Relaxed structures: AlY on amorphous ZrO2

The learned potential PET-MAD made the oxide and the electrode by melting and quenching. DFT then relaxed the atoms toward forces of 0.1 eV/Å.

A periodic stack of oxide and electrode (Al25O84Y24Zr42), relaxed in r2SCAN:
175
Lattice="10.5 0 0 0 10.5 0 0 0 25.8052" pbc="T T T"
Zr 0.222 3.25 0.046
Zr 1.154 10.164 0.007
Zr 5.863 4.96 0.086
O 0.329 8.266 0.163
O 8.76 0.231 0.274
Zr 7.399 1.791 0.425
O 0.672 5.235 0.394
Zr 4.209 9.878 0.373
Zr 3.536 2.631 0.84
O 5.336 1.374 0.991
O 7.207 3.787 1.029
O 6.259 6.588 1.288
O 6.6 9.181 1.264
O 4.324 4.516 1.446
Zr 10.338 6.737 1.405
O 3.882 8.038 1.44
O 1.56 2.361 1.493
O 9.511 2.686 1.587
O 0.379 10.157 1.954
Zr 8.595 9.866 2.317
O 7.517 1.27 2.414
O 4.243 10.171 2.468
O 9.364 5.402 2.668
Zr 5.383 7.979 2.739
Zr 2.29 9.187 2.73
O 8.942 7.927 2.787
Zr 8.244 3.746 2.911
O 3.839 2.474 3.025
O 1.21 7.323 2.995
Zr 0.337 1.582 3.096
Zr 5.525 1.074 3.161
Zr 4.554 4.548 3.576
O 6.343 3.211 3.708
O 6.727 9.624 3.654
O 1.901 0.338 3.907
O 5.547 6.254 3.861
O 9.508 2.763 4.202
O 3.631 8.257 4.193
O 9.383 10.411 4.203
Zr 9.173 6.556 4.472
O 3.008 5.25 4.651
O 7.981 4.852 4.775
O 4.501 0.615 4.912
Zr 2.876 1.992 4.962
Zr 1.879 7.056 4.976
O 0.228 5.433 5.362
O 4.626 3.356 5.495
O 10.485 7.961 5.478
Zr 7.53 9.891 5.502
Zr 0.447 10.192 5.723
Zr 6.834 3.427 5.839
O 7.207 1.308 5.935
Zr 10.472 3.42 5.872
O 7.902 7.505 5.856
Zr 3.733 9.503 5.968
O 5.783 9.044 6.133
O 2.339 0.507 6.427
O 2.02 3.209 6.518
O 3.753 7.036 6.682
Zr 5.969 7.109 6.726
Y 3.642 4.718 6.863
O 9.044 9.853 6.923
O 0.007 1.541 6.993
O 8.554 3.448 7.018
O 6.062 5.027 7.017
Y 9.389 7.857 7.637
Y 8.536 1.367 7.941
Y 1.79 1.608 8.265
Y 3.076 7.601 8.794
Y 7.088 4.648 9.068
Al 4.435 10.21 9.128
Al 6.206 7.866 9.44
Al 5.941 1.887 9.475
Al 2.918 4.756 9.956
Al 0.304 7.834 10.383
Al 7.243 10.121 10.477
Al 9.905 10.298 10.52
Y 10.427 4.851 10.689
Al 2.099 10.024 10.67
Al 8.426 2.238 10.975
Al 5.021 6.094 11.03
Y 3.519 2.066 11.156
Al 2.5 6.808 11.662
Y 4.779 9.037 11.999
Al 0.577 1.658 12.126
Y 7.908 7.233 12.138
Al 6.206 1.275 12.367
Y 5.395 3.958 13.238
Y 1.992 4.173 13.183
Y 1.009 8.84 13.267
Y 8.661 0.026 13.496
Y 8.675 3.423 13.839
Al 10.22 5.987 13.966
Y 4.113 6.905 14.314
Y 3.5 1.103 14.461
Al 6.4 8.766 14.82
Al 0.436 1.651 14.852
Al 7.015 6.01 14.971
Al 6.545 1.419 15.262
Al 9.175 8.011 15.369
Al 0.551 4.045 15.837
Al 3.219 4.308 15.858
Al 1.016 10.01 16.158
Y 1.48 6.874 16.447
Al 8.859 5.13 16.5
Al 7.817 9.995 16.604
Y 5.838 3.785 17.05
Al 4.387 6.434 17.237
Y 9.036 2.153 17.299
Y 4.205 9.528 17.384
Y 7.219 7.268 17.848
Y 1.972 2.028 17.98
O 1.036 7.062 18.609
Y 10.041 8.76 18.637
O 5.09 0.316 18.935
O 0.093 2.754 18.956
Zr 10.467 5.022 19.137
O 5.276 3.542 19.215
Zr 6.996 0.06 19.308
O 7.966 1.9 19.423
O 9.109 6.603 19.365
O 3.247 9.195 19.441
O 7.766 8.725 19.736
O 1.915 4.974 19.848
Zr 2.799 7.189 19.772
O 10.472 0.101 19.88
O 3.012 1.976 20.012
Zr 6.957 3.657 20.258
Zr 3.554 3.944 20.495
Zr 9.652 1.988 20.718
Zr 4.009 0.184 20.775
O 9.492 4.107 20.877
O 4.149 6.056 20.855
O 7.146 5.463 21.098
Zr 8.294 7.202 21.142
O 6.072 0.398 21.276
O 1.848 8.119 21.364
Zr 0.469 9.882 21.707
O 5.269 3.881 21.765
O 9.838 8.214 21.829
O 8.851 0.267 21.994
O 7.739 2.706 22.007
O 6.568 7.709 22.133
O 4.45 9.084 22.104
O 0.414 1.64 22.281
O 2.329 10.482 22.312
O 2.53 3.721 22.402
Zr 5.576 5.924 22.52
O 4.203 1.562 22.709
Zr 6.335 9.626 22.899
Zr 8.768 4.251 23.029
O 8.854 6.237 22.991
Zr 2.909 8.197 23.135
Zr 5.864 2.556 23.269
Zr 2.268 1.843 23.375
O 3.646 6.255 23.415
O 1.172 6.923 23.68
O 0.127 4.184 23.804
O 6.82 4.433 23.777
O 0.151 9.691 23.824
Zr 9.147 0.692 23.945
Zr 1.97 5.08 23.855
O 8.067 8.985 24.029
O 6.92 0.979 24.144
Zr 9.845 7.735 24.085
O 5.885 6.517 24.54
O 5.428 9.146 24.625
O 8.783 2.688 24.732
O 0.56 1.436 24.819
O 2.698 9.061 24.879
O 4.997 3.211 25.007
O 2.334 3.464 25.059
O 3.066 0.982 25.358
Zr 6.947 7.902 25.576
O 8.756 6.901 25.701

A periodic stack of oxide and electrode (Al25O84Y24Zr42), relaxed in r2SCAN:
175
Lattice="10.5 0 0 0 10.5 0 0 0 26.5733" pbc="T T T"
O 0.493 1.2 0.359
O 4.061 6.791 0.41
Zr 1.998 2.57 0.623
O 5.877 1.901 0.716
O 8.325 0.855 0.772
O 6.443 4.628 0.8
O 7.892 7.021 1.027
O 1.829 7.522 1.064
O 6.419 9.4 1.218
O 2.065 4.474 1.554
Zr 8.594 5.204 1.603
O 9.211 9.218 1.626
Zr 4.88 3.597 1.713
O 3.393 1.698 1.887
O 8.643 3.078 1.935
O 3.765 9.169 2.033
Zr 5.092 0.295 2.073
Zr 9.84 0.822 2.097
O 10.345 5.79 2.391
Zr 3.645 7.212 2.548
O 5.775 7.172 2.518
Zr 0.296 8.067 2.532
O 0.858 2.284 2.628
Zr 7.41 8.342 2.81
O 0.887 10.073 2.827
O 4.404 5.138 2.921
O 5.765 2.511 3.269
O 7.474 4.994 3.359
Zr 1.069 4.223 3.457
O 6.478 10.015 3.558
O 1.858 7.463 3.665
Zr 2.156 0.988 3.807
O 8.729 1.1 3.837
Zr 8.016 3.049 3.938
O 9.325 8.06 3.916
O 4.096 0.571 4.25
O 2.813 2.97 4.255
Zr 5.85 5.946 4.344
O 9.871 3.721 4.504
O 4.165 7.085 4.662
O 7.041 7.545 4.786
Zr 4.569 2.547 5.121
O 1.604 5.116 5.143
Zr 7.258 0.191 5.259
O 1.132 1.006 5.498
O 6.9 2.151 5.621
O 5.516 4.378 5.613
Zr 2.362 6.987 5.617
Zr 8.827 7.432 5.944
O 8.424 5.518 6.265
O 0.323 7.092 6.437
O 2.487 8.81 6.434
O 8.77 9.939 6.375
Y 10.498 4.703 6.633
O 6.088 9.868 6.659
Zr 10.124 1.029 6.796
O 3.901 1.529 6.787
Zr 4.083 9.973 6.92
Y 7.161 3.939 7.166
O 9.198 2.846 7.277
Y 1.317 8.105 8.341
Y 7.537 9.378 8.39
Y 2.791 1.826 8.752
Y 4.369 6.366 9.218
Al 1.734 4.733 9.315
Al 0.015 0.108 9.356
Y 9.577 2.922 9.584
Al 4.083 9.502 9.626
Al 5.468 3.394 9.705
Al 9.946 5.875 9.734
Al 7.27 5.358 9.981
Al 9.736 8.199 10.725
Al 6.805 7.998 11.066
Al 3.363 3.649 11.234
Al 7.249 3.103 11.717
Y 1.728 9.953 11.671
Y 8.671 0.173 11.846
Y 5.026 0.911 11.88
Al 4.231 8.21 11.955
Y 1.816 6.184 12.138
Y 5.448 5.543 12.384
Y 8.793 5.681 12.619
Y 0.761 2.679 12.799
Al 10.334 8.235 13.292
Y 7.069 8.429 14.122
Al 2.7 0.796 14.182
Y 7.713 2.078 14.455
Al 10.397 0.055 14.556
Y 4.446 3.322 14.552
Y 3.059 8.277 14.843
Al 5.166 0.161 14.912
Al 7.032 5.414 14.983
Al 9.978 4.318 15.107
Al 1.833 2.835 15.735
Al 2.298 5.429 15.706
Y 10.043 7.206 16.08
Al 10.052 2.005 16.488
Al 4.997 5.48 16.757
Al 5.554 1.71 16.905
Y 2.337 0.216 17.126
Al 7.069 7.177 17.15
Al 5.086 9.179 17.235
Y 8.024 10.255 17.276
Y 7.725 3.981 17.499
Al 0.462 4.575 17.57
Y 3.381 3.393 18.321
Y 2.794 6.93 18.561
O 7.939 0.294 19.406
Zr 6.244 1.58 19.502
O 7.49 3.256 19.571
O 4.729 6.938 19.763
O 2.884 4.986 19.944
O 4.669 2.888 20.222
Zr 5.05 5.061 20.268
O 1.375 7.187 20.324
Zr 5.391 8.695 20.506
O 0.211 10.344 20.479
O 7.486 8.345 20.587
O 0.036 3.259 20.721
O 5.273 0.228 20.751
Zr 1.007 5.162 20.798
O 9.37 5.569 21.002
Zr 8.777 10.013 21.063
Zr 8.551 3.631 21.234
O 2.568 0.447 21.415
Zr 1.601 8.972 21.408
O 6.846 5.185 21.532
O 3.637 8.479 21.644
Zr 0.798 1.565 21.688
O 9.038 1.516 21.894
Zr 4.148 1.639 21.905
O 2.447 2.91 21.909
Zr 8.135 6.904 21.887
O 9.733 8.309 22.015
O 6.506 2.493 22.161
O 4.388 5.28 22.286
O 5.898 7.777 22.558
O 7.486 10.089 22.757
O 0.843 4.907 22.934
O 1.762 7.673 23.088
O 0.648 10.193 23.087
Zr 3.75 7.026 23.167
O 8.361 3.957 23.307
Zr 6.008 4.279 23.339
O 4.761 0.513 23.616
Zr 7.694 1.491 23.551
O 0.635 2.306 23.583
O 4.292 3.033 23.675
O 8.983 6.642 23.779
Zr 2.297 3.641 23.86
Zr 5.912 9.305 23.953
Zr 0.031 8.148 24.061
Zr 9.855 4.886 24.475
O 2.962 5.592 24.608
O 5.932 5.668 24.747
O 4.187 8.297 24.708
Zr 0.508 0.717 24.906
O 6.515 2.815 24.864
O 9.057 1.858 25.028
O 9.522 9.566 25.13
O 6.825 0.285 25.181
O 2.476 1.745 25.244
Zr 4.711 1.709 25.408
O 0.403 6.557 25.428
O 6.833 8.145 25.389
O 1.57 9.385 25.455
O 1.088 4.019 25.657
O 8.844 4.46 26.24
Zr 2.035 5.766 26.387
Zr 3.165 8.889 26.431
O 4.27 0.032 26.507
Zr 7.778 2.61 26.531
O 3.867 3.432 26.487
Zr 6.069 6.541 26.502
Zr 7.968 9.516 26.457

A periodic stack of oxide and electrode (Al25O84Y24Zr42), relaxed in r2SCAN:
175
Lattice="10.5 0 0 0 10.5 0 0 0 25.466" pbc="T T T"
Zr 6.651 5.119 0.197
Zr 9.658 3.74 0.394
Zr 3.448 7.085 0.472
Zr 8.426 8.914 0.475
O 2.326 0.203 0.612
O 8.307 2.073 0.572
O 0.903 2.472 0.674
O 4.58 8.772 0.712
O 1.665 7.97 1.035
Zr 6.272 1.877 1.057
O 0.449 5.018 1.11
O 10.168 10.205 1.138
O 4.984 5.949 1.25
O 9.548 7.607 1.592
O 6.973 7.816 1.599
O 5.958 3.779 1.736
O 4.99 0.534 1.772
O 3.046 3.629 1.786
O 8.111 5.105 1.751
O 7.558 10.221 1.767
Zr 1.615 9.697 2.209
Zr 0.833 6.473 2.324
Zr 9.135 1.022 2.51
O 9.622 3.031 2.534
Zr 5.69 9.261 2.474
O 3.014 6.642 2.612
Zr 1.389 2.845 2.852
Zr 4.209 4.853 2.858
Zr 8.14 6.917 3.025
O 0.752 0.803 3.135
O 7.217 1.84 3.101
Zr 7.435 3.849 3.37
O 3.384 9.564 3.375
O 1.611 4.768 3.647
O 9.968 6.268 3.822
O 1.148 8.242 3.807
O 5.396 7.755 3.921
O 3.05 2.123 3.995
O 5.41 3.791 4.161
O 5.942 10.281 4.35
O 7.415 5.598 4.402
O 9.021 0.586 4.49
Zr 3.211 7.585 4.576
O 8.262 8.28 4.565
Zr 3.85 0.582 4.848
O 0.482 2.769 4.762
O 3.889 5.684 4.887
O 7.953 3.244 5.32
Zr 7.303 1.28 5.377
Zr 10.239 7.734 5.354
Zr 0.832 4.54 5.549
Zr 6.282 8.504 5.628
Zr 0.171 1.028 5.768
O 5.148 1.757 6.035
Zr 4.475 3.923 6.012
O 4.082 8.936 5.977
O 1.726 7.207 6.141
O 2.316 0.635 6.306
O 9.93 5.875 6.354
O 10.491 9.5 6.361
Zr 7.935 5.05 6.512
O 2.454 4.137 6.7
O 7.249 7.076 6.718
O 6.928 10.142 6.75
O 5.984 4.543 7.054
Y 2.076 9.161 7.492
Y 8.799 10.045 8.045
Y 5.367 0.664 8.105
Y 2.199 2.421 8.183
Y 1.238 5.919 8.2
Al 7.347 7.134 8.532
Y 9.455 2.549 8.618
Y 6.143 4.275 9.304
Al 4.055 7.185 9.303
Al 9.892 7.979 9.655
Al 9.05 5.404 9.785
Al 0.853 0.225 10.147
Al 3.483 9.652 10.218
Al 3.267 4.891 10.331
Al 6.951 1.387 10.498
Al 0.804 3.972 10.683
Y 6.459 8.552 10.765
Y 3.912 2.071 11.162
Al 8.703 3.23 11.377
Y 1.634 7.234 11.451
Al 7.366 5.537 11.95
Al 9.135 7.44 12.056
Y 8.972 10.421 12.128
Y 4.588 6.385 12.603
Al 2.371 10.026 12.605
Al 2.483 4.321 12.986
Y 0.773 1.904 13.181
Y 5.325 10.37 13.358
Y 6.666 3.034 13.518
Y 9.997 4.97 13.584
Al 3.699 2.234 14.22
Y 7.194 7.56 14.422
Y 0.31 8.671 14.415
Al 3.593 8.337 14.789
Al 2.151 6.143 15.024
Al 7.818 0.258 15.144
Al 4.502 4.594 15.179
Al 9.2 2.653 15.346
Al 2.83 0.213 15.739
Al 10.062 6.387 16.206
Al 0.061 0.484 16.341
Y 1.494 3.434 16.381
Al 5.505 9.634 16.428
Y 5.338 2.087 16.809
Y 7.637 4.738 16.77
Y 4.743 6.701 17.243
Y 1.529 8.401 17.586
Y 8.567 8.966 17.567
Al 8.395 1.698 17.681
O 3.66 2.115 18.438
O 1.21 3.912 18.522
O 3.761 8.445 18.736
Zr 3.362 0.145 18.797
O 10.29 8.778 18.949
O 7.967 4.532 18.976
O 3.87 5.233 19.009
O 1.635 6.934 19.263
O 5.709 6.871 19.435
O 9.05 1.828 19.456
Zr 9.83 3.867 19.458
O 7.611 9.904 19.473
Zr 2.893 3.555 19.673
Zr 6.09 4.916 19.724
Zr 0.272 0.296 19.819
Zr 5.867 8.916 19.753
O 5.221 0.359 20.179
Zr 3.437 6.909 20.163
Zr 6.999 1.253 20.405
O 1.147 2.119 20.509
O 9.857 5.693 20.473
Zr 0.174 7.507 20.563
O 2.243 10.161 20.615
O 4.95 3.512 20.68
O 4.366 8.415 21.288
O 10.191 9.446 21.342
O 2.14 4.409 21.356
O 9.493 3.48 21.57
O 6.874 8.349 21.621
O 7.12 5.153 21.694
O 1.927 7.35 21.763
O 4.408 5.957 21.888
O 8.024 0.445 22.041
O 6.696 2.428 22.199
Zr 0.824 3.014 22.35
Zr 2.687 9.252 22.377
Zr 9.024 5.291 22.5
O 9.528 7.237 22.462
Zr 8.555 9.05 22.605
Zr 5.553 4.104 22.691
Zr 5.496 7.736 23.017
Zr 2.587 5.678 23.077
O 0.619 4.813 23.342
O 3.673 3.915 23.436
O 4.41 9.764 23.414
O 1.366 9.813 23.702
Zr 7.771 1.612 23.757
O 1.876 1.962 23.773
O 3.44 7.492 23.863
O 9.812 2.295 23.961
O 5.798 5.941 24.033
O 7.325 8.278 24.221
O 9.098 10.205 24.302
O 8.564 4.968 24.549
O 6.481 3.381 24.582
O 6.361 0.618 24.826
Zr 0.502 0.67 24.839
O 2.649 5.379 25.136
Zr 4.227 0.092 25.231
Zr 2.749 3.264 25.222
O 4.324 2.118 25.408
